Relaxed surfaces of RaMo6O12 (C2/m)

Miller indices refer to the conventional cell with roughly a = 5.0 Å, b = 8.7 Å, c = 11.6 Å, beta = 98.3°. A slab's termination, or an adsorbate's site, needn't be the most stable one. Unless it was free, the lattice is the bulk crystal's, which may come from another functional.

A (001) slab (12 Mo, 24 O and 2 Ra atoms), relaxed in RPBE:
38
Lattice="5.0653 0 0 -0.0016 8.7768 0 0 0 25.6648" pbc="T T F"
O 5.061 0.026 7.928
O 2.528 4.414 7.928
O 2.524 1.495 8.366
O 5.051 2.935 8.365
O 5.056 5.884 8.366
O 2.518 7.324 8.365
Mo 1.479 0.027 9.337
Mo 4.329 1.286 9.35
Mo 1.792 3.153 9.347
Mo 4.011 4.416 9.337
Mo 1.795 5.675 9.35
Mo 4.324 7.542 9.347
O 3.339 0.025 10.635
O 0.848 1.502 10.622
O 3.385 2.928 10.613
O 0.805 4.414 10.635
O 3.38 5.89 10.622
O 0.851 7.317 10.613
Ra 0 0 12.832
Ra 2.532 4.388 12.832
O 1.684 2.887 15.043
O 4.258 4.363 15.03
O 4.216 7.275 15.043
O 1.725 8.751 15.03
O 4.212 1.46 15.052
O 1.679 5.848 15.052
Mo 0.739 1.235 16.318
Mo 3.268 3.102 16.315
Mo 1.053 4.361 16.327
Mo 3.271 5.623 16.318
Mo 0.735 7.491 16.315
Mo 3.585 8.749 16.327
O 2.546 1.453 17.3
O 0.008 2.893 17.299
O 0.012 5.842 17.3
O 2.54 7.282 17.299
O 2.536 4.363 17.736
O 0.002 8.751 17.736

A (001) slab with H added as an adsorbate (1 H, 12 Mo, 24 O and 2 Ra atoms, net moment 1 μB), relaxed in RPBE with the first 20 atoms held:
39
Lattice="5.0653 0 0 -0.0016 8.7768 0 0 0 25.6648" pbc="T T F"
O 5.061 0.026 6.678
O 2.528 4.414 6.678
O 2.524 1.495 7.116
O 5.051 2.935 7.115
O 5.056 5.884 7.116
O 2.518 7.324 7.115
Mo 1.479 0.027 8.087
Mo 4.329 1.286 8.1
Mo 1.792 3.153 8.097
Mo 4.011 4.416 8.087
Mo 1.795 5.675 8.1
Mo 4.324 7.542 8.097
O 3.339 0.025 9.385
O 0.848 1.502 9.372
O 3.385 2.928 9.363
O 0.805 4.414 9.385
O 3.38 5.89 9.372
O 0.851 7.317 9.363
Ra 0 0 11.582
Ra 2.532 4.388 11.582
O 1.663 2.856 13.714
O 1.652 5.929 13.748
O 1.743 0.019 13.778
O 4.219 1.457 13.816
O 4.288 4.382 13.774
O 4.206 7.266 13.858
Mo 3.242 3.114 15.044
Mo 1.08 4.353 15.007
Mo 3.207 5.62 15.044
Mo 0.788 7.546 15.049
Mo 0.772 1.303 15.071
Mo 3.622 8.773 15.11
O 5.038 2.932 16.019
O 2.567 1.455 16.069
O 2.584 7.286 16.085
O 5.056 5.834 16.197
O 0.056 0.021 16.501
O 2.492 4.359 16.477
H 0.004 5.807 17.17
